Relaxed structures: AlAs0.625Sb0.375/In0.625Ga0.375As0.25P0.75 on InP(001)

Each layer is strained to the substrate's lattice, and an alloy is one quasirandom cell.

A superlattice of the two layers (Al24As24Ga7In17P17Sb7), relaxed in r2SCAN:
96
Lattice="8.3226 0 0 0 8.3226 0 0 0 34.378" pbc="T T T"
Al 4.161 8.313 0.821
Al 0.002 0.012 0.895
Al 4.172 4.168 0.889
Al 8.313 4.144 0.957
As 2.093 0.008 2.21
As 6.231 0.009 2.21
As 2.09 4.148 2.278
As 6.233 4.149 2.297
Al 6.235 2.047 3.637
Al 2.088 2.05 3.632
Al 2.009 6.267 3.579
Al 6.314 6.271 3.585
As 0.001 2.038 4.994
As 4.16 2.018 5.018
As 0.002 6.293 5.011
Sb 4.16 6.277 5.095
Al 0 4.159 6.289
Al 4.161 4.013 6.43
Al 0.001 0.017 6.464
Al 4.16 0.123 6.602
As 2.039 0.054 7.917
As 6.283 0.054 7.917
Sb 2.037 4.127 7.944
Sb 6.286 4.127 7.944
Al 2.079 6.369 9.345
Al 6.244 6.368 9.346
Al 1.961 1.971 9.469
Al 6.361 1.971 9.47
As 0.001 2.025 10.947
Sb 4.16 2.028 10.949
Sb 0.001 6.278 10.94
Sb 4.16 6.296 10.957
Al 0.004 4.039 12.367
Al 8.322 0.105 12.468
Al 4.157 4.153 12.491
Al 4.161 0.009 12.623
As 2.033 4.119 13.807
As 6.289 4.118 13.79
As 2.015 0.038 13.906
As 6.306 0.038 13.907
Al 6.394 6.2 15.146
Al 1.925 6.211 15.158
Al 2.051 2.109 15.287
Al 6.271 2.12 15.275
Sb 4.164 6.228 16.51
As 4.166 2.102 16.571
As 8.317 2.183 16.686
As 8.315 6.133 16.671
In 4.209 0.065 18.198
In 4.153 4.106 18.239
Ga 8.321 4.157 18.179
In 8.282 8.316 18.163
P 1.957 4.162 19.578
P 6.358 4.163 19.559
As 2.082 8.312 19.696
P 6.247 8.316 19.7
In 6.257 2.127 21.088
In 2.065 2.154 21.14
In 6.24 6.187 21.127
In 2.081 6.158 21.182
P 4.176 2.203 22.557
P 4.178 6.11 22.646
As 8.305 2.088 22.693
As 8.303 6.232 22.761
In 4.201 0.034 23.952
Ga 4.175 4.111 23.978
Ga 8.273 0.04 24.059
Ga 8.313 4.12 24.07
P 2.095 4.064 25.287
P 6.23 4.065 25.291
As 1.991 0.093 25.408
P 6.329 0.101 25.41
Ga 6.269 2.135 26.699
Ga 2.057 2.169 26.74
In 6.278 6.196 26.717
In 2.05 6.158 26.761
P 4.176 2.108 27.943
P 8.311 2.214 28.067
P 4.178 6.232 28.118
P 8.309 6.116 28.249
In 8.285 0.048 29.499
In 4.2 0.053 29.459
In 4.175 4.124 29.514
Ga 8.309 4.12 29.559
P 1.999 4.135 30.892
P 6.324 4.135 30.916
As 2.1 0.016 30.992
P 6.224 0.018 30.989
In 6.206 2.101 32.446
In 2.101 6.166 32.444
In 6.221 6.215 32.411
In 2.117 2.149 32.478
P 4.171 2.109 33.998
As 8.314 2.097 33.987
P 4.17 6.21 33.964
As 8.313 6.221 33.997
